Relaxed structures from a DFT study of these cases:
- F in place of one Rh atom in the top plane of the stepped Rh(211) surface
- F in place of one Rh atom 0.7 Å below the stepped Rh(211) surface
- F in place of one Rh atom 2.2 Å below the stepped Rh(211) surface
- F in place of one Rh atom 4.5 Å below the stepped Rh(211) surface

They can include metastable forms, forms that only their symmetry keeps from distorting, and reference structures, such as a clean host or a free molecule. Many lattices were held, and may come from another functional. Learned potentials proposed many of the starting structures, and made any amorphous part.

A slab (1 F and 55 Rh atoms), relaxed in rev-vdW-DF2 with the first 16 atoms held:
56
Lattice="8.5123 0 0 -1.7025 8.3403 0 0 0 23.6" pbc="T T F"
Rh 4.256 1.738 5.5
Rh 5.959 3.823 5.5
Rh -0.851 5.908 5.5
Rh 0.851 7.993 5.5
Rh 6.81 1.39 6.277
Rh 0 3.475 6.277
Rh 1.702 5.56 6.277
Rh 3.405 7.645 6.277
Rh 0.851 1.042 7.054
Rh 2.554 3.128 7.054
Rh 4.256 5.213 7.054
Rh 5.959 7.298 7.054
Rh 3.405 0.695 7.831
Rh 5.107 2.78 7.831
Rh 6.81 4.865 7.831
Rh 0 6.95 7.831
Rh 5.98 0.336 8.583
Rh 7.677 2.414 8.583
Rh 0.868 4.5 8.584
Rh 2.575 6.59 8.584
Rh 1.715 2.071 9.376
Rh 3.416 4.161 9.373
Rh 5.124 6.246 9.376
Rh -1.695 8.334 9.382
Rh 4.264 1.727 10.146
Rh 5.971 3.817 10.146
Rh -0.841 5.909 10.128
Rh 0.852 7.983 10.128
Rh 6.816 1.385 10.923
Rh 0.003 3.477 10.893
Rh 1.692 5.569 10.91
Rh 3.404 7.642 10.893
Rh 0.854 1.047 11.694
Rh 2.555 3.133 11.684
Rh 4.251 5.211 11.684
Rh 5.955 7.295 11.694
Rh -0.006 6.955 12.438
Rh 3.42 0.723 12.479
Rh 5.114 2.775 12.456
Rh 6.786 4.845 12.479
Rh 0.853 4.497 13.199
Rh 2.574 6.605 13.199
Rh 5.99 0.341 13.264
Rh 7.674 2.403 13.264
Rh 1.707 2.076 14.037
Rh 3.408 4.168 14.03
Rh 5.117 6.253 14.037
Rh -1.685 8.326 14
Rh 4.247 1.71 14.749
Rh 5.984 3.837 14.749
Rh -0.857 5.919 14.723
Rh 0.84 7.997 14.723
Rh 0.058 3.561 15.447
Rh 1.658 5.597 15.429
Rh 3.333 7.572 15.447
F 5.266 2.65 16.343

A slab (1 F and 55 Rh atoms), relaxed in rev-vdW-DF2 with the first 16 atoms held:
56
Lattice="8.5123 0 0 -1.7025 8.3403 0 0 0 23.6" pbc="T T F"
Rh 4.256 1.738 5.5
Rh 5.959 3.823 5.5
Rh -0.851 5.908 5.5
Rh 0.851 7.993 5.5
Rh 6.81 1.39 6.277
Rh 0 3.475 6.277
Rh 1.702 5.56 6.277
Rh 3.405 7.645 6.277
Rh 0.851 1.042 7.054
Rh 2.554 3.128 7.054
Rh 4.256 5.213 7.054
Rh 5.959 7.298 7.054
Rh 3.405 0.695 7.831
Rh 5.107 2.78 7.831
Rh 6.81 4.865 7.831
Rh 0 6.95 7.831
Rh 5.98 0.335 8.583
Rh 7.675 2.409 8.58
Rh 0.864 4.499 8.581
Rh 2.574 6.591 8.583
Rh 1.716 2.07 9.376
Rh 3.419 4.161 9.374
Rh 5.122 6.245 9.377
Rh -1.694 8.331 9.382
Rh 4.268 1.731 10.145
Rh 5.968 3.815 10.139
Rh -0.85 5.898 10.145
Rh 0.86 7.987 10.138
Rh 6.811 1.389 10.923
Rh 0.004 3.468 10.893
Rh 1.689 5.555 10.896
Rh 3.403 7.636 10.894
Rh 0.853 1.049 11.692
Rh 2.555 3.132 11.685
Rh 4.249 5.208 11.689
Rh 5.953 7.298 11.696
Rh 6.798 4.861 12.449
Rh 0.002 6.955 12.434
Rh 3.412 0.72 12.467
Rh 5.107 2.773 12.479
Rh 5.993 0.339 13.242
Rh 0.858 4.5 13.201
Rh 2.578 6.601 13.211
Rh 7.674 2.397 13.268
Rh 1.708 2.079 14.041
Rh 5.102 6.265 14.044
Rh -1.68 8.325 13.999
Rh 3.429 4.152 14.058
Rh 5.978 3.85 14.708
Rh -0.858 5.91 14.726
Rh 0.833 7.979 14.706
Rh 4.284 1.751 14.767
Rh 0.016 3.555 15.439
Rh 1.67 5.592 15.431
Rh 3.337 7.62 15.461
F 4.927 0.954 16.677

A slab (1 F and 55 Rh atoms), relaxed in rev-vdW-DF2 with the first 16 atoms held:
56
Lattice="8.5123 0 0 -1.7025 8.3403 0 0 0 23.6" pbc="T T F"
Rh 4.256 1.738 5.5
Rh 5.959 3.823 5.5
Rh -0.851 5.908 5.5
Rh 0.851 7.993 5.5
Rh 6.81 1.39 6.277
Rh 0 3.475 6.277
Rh 1.702 5.56 6.277
Rh 3.405 7.645 6.277
Rh 0.851 1.042 7.054
Rh 2.554 3.128 7.054
Rh 4.256 5.213 7.054
Rh 5.959 7.298 7.054
Rh 3.405 0.695 7.831
Rh 5.107 2.78 7.831
Rh 6.81 4.865 7.831
Rh 0 6.95 7.831
Rh 5.984 0.339 8.58
Rh 7.68 2.414 8.584
Rh 0.865 4.5 8.584
Rh 2.574 6.595 8.585
Rh 1.715 2.075 9.378
Rh 3.417 4.159 9.373
Rh 5.124 6.245 9.376
Rh -1.693 8.332 9.381
Rh 4.268 1.731 10.142
Rh 5.97 3.811 10.14
Rh -0.845 5.898 10.14
Rh 0.86 7.996 10.142
Rh 6.814 1.389 10.928
Rh 0.009 3.477 10.901
Rh 1.705 5.58 10.885
Rh 3.413 7.645 10.896
Rh 0.845 1.046 11.692
Rh 2.551 3.138 11.688
Rh 4.25 5.211 11.684
Rh 5.952 7.298 11.691
Rh 6.799 4.858 12.445
Rh -0.007 6.946 12.44
Rh 3.4 0.704 12.453
Rh 5.11 2.775 12.461
Rh 0.851 4.488 13.223
Rh 2.565 6.59 13.204
Rh 5.991 0.344 13.267
Rh 7.676 2.409 13.283
Rh 1.701 2.078 14.034
Rh 5.113 6.251 14.041
Rh -1.684 8.314 13.996
Rh 3.43 4.148 14.058
Rh 4.254 1.72 14.713
Rh 5.946 3.828 14.711
Rh -0.855 5.89 14.724
Rh 0.842 7.996 14.724
Rh 1.663 5.594 15.433
Rh 3.327 7.615 15.438
Rh 0.004 3.533 15.496
F -0.114 2.888 17.284

A slab (1 F and 55 Rh atoms), relaxed in rev-vdW-DF2 with the first 16 atoms held:
56
Lattice="8.5123 0 0 -1.7025 8.3403 0 0 0 23.6" pbc="T T F"
Rh 4.256 1.738 5.5
Rh 5.959 3.823 5.5
Rh -0.851 5.908 5.5
Rh 0.851 7.993 5.5
Rh 6.81 1.39 6.277
Rh 0 3.475 6.277
Rh 1.702 5.56 6.277
Rh 3.405 7.645 6.277
Rh 0.851 1.042 7.054
Rh 2.554 3.128 7.054
Rh 4.256 5.213 7.054
Rh 5.959 7.298 7.054
Rh 3.405 0.695 7.831
Rh 5.107 2.78 7.831
Rh 6.81 4.865 7.831
Rh 0 6.95 7.831
Rh 5.974 0.334 8.58
Rh 7.68 2.416 8.574
Rh 0.867 4.499 8.578
Rh 2.575 6.584 8.566
Rh 1.711 2.071 9.38
Rh 3.417 4.159 9.377
Rh 5.118 6.247 9.378
Rh -1.694 8.331 9.38
Rh 5.969 3.822 10.141
Rh -0.848 5.913 10.141
Rh 0.857 7.983 10.135
Rh 4.264 1.731 10.153
Rh 6.809 1.384 10.891
Rh -0.004 3.476 10.9
Rh 1.703 5.554 10.89
Rh 3.406 7.64 10.888
Rh 0.852 1.029 11.699
Rh 2.554 3.121 11.695
Rh 4.257 5.204 11.691
Rh 5.957 7.289 11.706
Rh -0.008 6.95 12.431
Rh 3.419 0.708 12.488
Rh 5.094 2.759 12.495
Rh 6.773 4.854 12.489
Rh 5.939 0.36 13.2
Rh 7.677 2.404 13.201
Rh 0.855 4.507 13.209
Rh 2.569 6.593 13.196
Rh 1.715 2.062 14.011
Rh 3.402 4.164 13.998
Rh 8.493 0.003 14.093
Rh 5.106 6.243 14.07
Rh 5.968 3.834 14.743
Rh -0.848 5.918 14.735
Rh 0.838 7.982 14.701
Rh 6.725 1.37 15.408
Rh 0.032 3.508 15.435
Rh 1.678 5.595 15.437
Rh 3.368 7.713 15.394
F 5.619 2.751 16.551

A slab (1 F and 55 Rh atoms), relaxed in rev-vdW-DF2 with the first 16 atoms held:
56
Lattice="8.5123 0 0 -1.7025 8.3403 0 0 0 23.6" pbc="T T F"
Rh 4.256 1.738 5.5
Rh 5.959 3.823 5.5
Rh -0.851 5.908 5.5
Rh 0.851 7.993 5.5
Rh 6.81 1.39 6.277
Rh 0 3.475 6.277
Rh 1.702 5.56 6.277
Rh 3.405 7.645 6.277
Rh 0.851 1.042 7.054
Rh 2.554 3.128 7.054
Rh 4.256 5.213 7.054
Rh 5.959 7.298 7.054
Rh 3.405 0.695 7.831
Rh 5.107 2.78 7.831
Rh 6.81 4.865 7.831
Rh 0 6.95 7.831
Rh 5.975 0.334 8.58
Rh 7.683 2.416 8.573
Rh 0.869 4.503 8.581
Rh 2.574 6.585 8.573
Rh 1.713 2.07 9.383
Rh 3.422 4.163 9.383
Rh 5.118 6.251 9.37
Rh -1.696 8.331 9.37
Rh 4.268 1.728 10.148
Rh 5.968 3.822 10.132
Rh 0.854 7.983 10.132
Rh -0.853 5.909 10.15
Rh 6.817 1.388 10.892
Rh 0.003 3.476 10.9
Rh 1.702 5.557 10.9
Rh 3.409 7.639 10.892
Rh 0.867 1.053 11.722
Rh 2.559 3.123 11.697
Rh 4.249 5.195 11.722
Rh 5.957 7.299 11.691
Rh 6.793 4.873 12.441
Rh -0.011 6.965 12.441
Rh 3.423 0.707 12.479
Rh 5.099 2.76 12.479
Rh 5.936 0.366 13.194
Rh 7.677 2.416 13.203
Rh 0.852 4.517 13.22
Rh 2.573 6.591 13.203
Rh 1.704 2.025 14.044
Rh 3.464 4.181 14.044
Rh 5.118 6.261 14.064
Rh 6.807 8.329 14.063
Rh 5.999 3.831 14.703
Rh -0.856 5.912 14.739
Rh 0.851 7.952 14.703
Rh 6.697 1.388 15.396
Rh -0.058 3.507 15.45
Rh 1.66 5.611 15.449
Rh 3.384 7.757 15.396
F 2.94 2.812 15.604

A slab (1 F and 55 Rh atoms), relaxed in rev-vdW-DF2 with the first 16 atoms held:
56
Lattice="8.5123 0 0 -1.7025 8.3403 0 0 0 23.6" pbc="T T F"
Rh 4.256 1.738 5.5
Rh 5.959 3.823 5.5
Rh -0.851 5.908 5.5
Rh 0.851 7.993 5.5
Rh 6.81 1.39 6.277
Rh 0 3.475 6.277
Rh 1.702 5.56 6.277
Rh 3.405 7.645 6.277
Rh 0.851 1.042 7.054
Rh 2.554 3.128 7.054
Rh 4.256 5.213 7.054
Rh 5.959 7.298 7.054
Rh 3.405 0.695 7.831
Rh 5.107 2.78 7.831
Rh 6.81 4.865 7.831
Rh 0 6.95 7.831
Rh 5.975 0.334 8.584
Rh 7.678 2.412 8.574
Rh 0.868 4.504 8.569
Rh 2.577 6.59 8.574
Rh 1.717 2.071 9.375
Rh 3.421 4.159 9.375
Rh 5.115 6.248 9.378
Rh -1.693 8.334 9.378
Rh 5.969 3.817 10.134
Rh 0.859 7.984 10.134
Rh 4.266 1.729 10.153
Rh -0.853 5.91 10.152
Rh 6.812 1.39 10.903
Rh 0.007 3.483 10.88
Rh 1.697 5.552 10.88
Rh 3.405 7.643 10.903
Rh 0.857 1.046 11.692
Rh 2.555 3.126 11.698
Rh 4.254 5.207 11.692
Rh 5.958 7.298 11.698
Rh 6.796 4.866 12.443
Rh -0.004 6.963 12.443
Rh 3.42 0.713 12.491
Rh 5.093 2.761 12.491
Rh 5.944 0.36 13.204
Rh 7.67 2.395 13.231
Rh 0.861 4.51 13.207
Rh 2.593 6.602 13.231
Rh 1.719 2.07 14.013
Rh 3.423 4.156 14.013
Rh 5.117 6.24 14.058
Rh -1.685 8.334 14.058
Rh 5.984 3.828 14.703
Rh -0.847 5.905 14.735
Rh 0.851 7.967 14.703
Rh 6.734 1.429 15.431
Rh -0.013 3.501 15.439
Rh 1.675 5.567 15.439
Rh 3.352 7.712 15.431
F 5.824 0.457 17.036

A slab (1 F and 55 Rh atoms), relaxed in rev-vdW-DF2 with the first 16 atoms held:
56
Lattice="8.5123 0 0 -1.7025 8.3403 0 0 0 23.6" pbc="T T F"
Rh 4.256 1.738 5.5
Rh 5.959 3.823 5.5
Rh -0.851 5.908 5.5
Rh 0.851 7.993 5.5
Rh 6.81 1.39 6.277
Rh 0 3.475 6.277
Rh 1.702 5.56 6.277
Rh 3.405 7.645 6.277
Rh 0.851 1.042 7.054
Rh 2.554 3.128 7.054
Rh 4.256 5.213 7.054
Rh 5.959 7.298 7.054
Rh 3.405 0.695 7.831
Rh 5.107 2.78 7.831
Rh 6.81 4.865 7.831
Rh 0 6.95 7.831
Rh 5.979 0.331 8.577
Rh 7.677 2.417 8.597
Rh 0.866 4.505 8.569
Rh 2.572 6.591 8.596
Rh 1.716 2.078 9.38
Rh 3.415 4.159 9.38
Rh 5.118 6.249 9.372
Rh -1.694 8.331 9.372
Rh 5.963 3.825 10.136
Rh -0.863 5.917 10.149
Rh 0.85 7.988 10.136
Rh 4.27 1.726 10.154
Rh 6.845 1.435 10.877
Rh 0.017 3.49 10.896
Rh 1.692 5.541 10.896
Rh 3.368 7.602 10.876
Rh 0.845 1.042 11.703
Rh 2.56 3.122 11.707
Rh 4.255 5.219 11.703
Rh 6.001 7.263 11.7
Rh 6.808 4.866 12.446
Rh -0.001 6.952 12.446
Rh 3.388 0.699 12.457
Rh 5.1 2.796 12.457
F 6.109 0.225 12.689
Rh 7.69 2.451 13.215
Rh 0.874 4.499 13.223
Rh 2.542 6.571 13.214
Rh 1.725 2.077 14.077
Rh 3.418 4.15 14.077
Rh 5.114 6.23 14.089
Rh -1.676 8.339 14.089
Rh 4.322 1.684 14.671
Rh 5.961 3.814 14.728
Rh -0.849 5.906 14.735
Rh 0.86 7.992 14.728
Rh 6.792 1.376 15.347
Rh 3.415 7.666 15.347
Rh -0.031 3.492 15.46
Rh 1.68 5.588 15.46

A slab (1 F and 55 Rh atoms), relaxed in rev-vdW-DF2 with the first 16 atoms held:
56
Lattice="8.5123 0 0 -1.7025 8.3403 0 0 0 23.6" pbc="T T F"
Rh 4.256 1.738 5.5
Rh 5.959 3.823 5.5
Rh -0.851 5.908 5.5
Rh 0.851 7.993 5.5
Rh 6.81 1.39 6.277
Rh 0 3.475 6.277
Rh 1.702 5.56 6.277
Rh 3.405 7.645 6.277
Rh 0.851 1.042 7.054
Rh 2.554 3.128 7.054
Rh 4.256 5.213 7.054
Rh 5.959 7.298 7.054
Rh 3.405 0.695 7.831
Rh 5.107 2.78 7.831
Rh 6.81 4.865 7.831
Rh 0 6.95 7.831
Rh 5.997 0.344 8.604
Rh 7.672 2.396 8.604
Rh 0.865 4.5 8.571
Rh 2.574 6.593 8.571
Rh 8.506 0.005 9.383
Rh 1.702 2.073 9.377
Rh 3.416 4.161 9.369
Rh 5.119 6.259 9.377
Rh 4.273 1.733 10.133
Rh 5.967 3.807 10.133
Rh -0.849 5.908 10.128
Rh 0.852 7.991 10.128
Rh 0.023 3.504 10.882
Rh 1.702 5.561 10.889
Rh 3.381 7.617 10.882
F 6.786 1.409 11.454
Rh 0.875 1.045 11.687
Rh 2.546 3.132 11.686
Rh 4.251 5.22 11.686
Rh 5.961 7.274 11.687
Rh 3.401 0.706 12.429
Rh 6.798 4.867 12.429
Rh -0.012 6.96 12.439
Rh 5.044 2.832 12.467
Rh 5.94 0.313 13.221
Rh 7.691 2.458 13.221
Rh 0.873 4.519 13.201
Rh 2.557 6.581 13.201
Rh 3.407 4.168 14.043
Rh -1.695 8.334 14.029
Rh 1.726 2.069 14.062
Rh 5.128 6.236 14.062
Rh 4.247 1.749 14.741
Rh 5.946 3.829 14.741
Rh -0.842 5.903 14.726
Rh 0.858 7.985 14.726
Rh 6.768 1.424 15.441
Rh -0.055 3.476 15.408
Rh 1.679 5.579 15.447
Rh 3.393 7.699 15.408

A slab (1 F and 55 Rh atoms), relaxed in rev-vdW-DF2 with the first 16 atoms held:
56
Lattice="8.5123 0 0 -1.7025 8.3403 0 0 0 23.6" pbc="T T F"
Rh 4.256 1.738 5.5
Rh 5.959 3.823 5.5
Rh -0.851 5.908 5.5
Rh 0.851 7.993 5.5
Rh 6.81 1.39 6.277
Rh 0 3.475 6.277
Rh 1.702 5.56 6.277
Rh 3.405 7.645 6.277
Rh 0.851 1.042 7.054
Rh 2.554 3.128 7.054
Rh 4.256 5.213 7.054
Rh 5.959 7.298 7.054
Rh 3.405 0.695 7.831
Rh 5.107 2.78 7.831
Rh 6.81 4.865 7.831
Rh 0 6.95 7.831
Rh 5.955 0.295 8.544
Rh 7.712 2.447 8.544
Rh 0.878 4.509 8.58
Rh 2.568 6.579 8.58
Rh 1.71 2.074 9.392
Rh 3.42 4.158 9.379
Rh 5.12 6.25 9.392
Rh -1.659 8.305 9.367
Rh 4.25 1.73 10.143
Rh 5.964 3.831 10.143
Rh -0.839 5.898 10.141
Rh 0.863 7.983 10.141
F 6.851 1.361 10.41
Rh 0.027 3.498 10.91
Rh 1.711 5.553 10.907
Rh 3.388 7.615 10.91
Rh 0.852 1.044 11.705
Rh 2.56 3.124 11.706
Rh 4.261 5.207 11.706
Rh 5.957 7.297 11.705
Rh 3.41 0.704 12.439
Rh 5.114 2.775 12.439
Rh 6.803 4.858 12.439
Rh -0.008 6.957 12.445
Rh 5.976 0.362 13.178
Rh 7.65 2.412 13.178
Rh 0.87 4.504 13.212
Rh 2.571 6.587 13.212
Rh -1.699 8.337 14.039
Rh 1.718 2.069 14.061
Rh 3.422 4.157 14.06
Rh 5.126 6.244 14.061
Rh 4.262 1.736 14.734
Rh 5.961 3.818 14.734
Rh -0.843 5.904 14.727
Rh 0.857 7.985 14.727
Rh 6.774 1.42 15.432
Rh -0.033 3.495 15.425
Rh 3.379 7.674 15.425
Rh 1.678 5.58 15.451
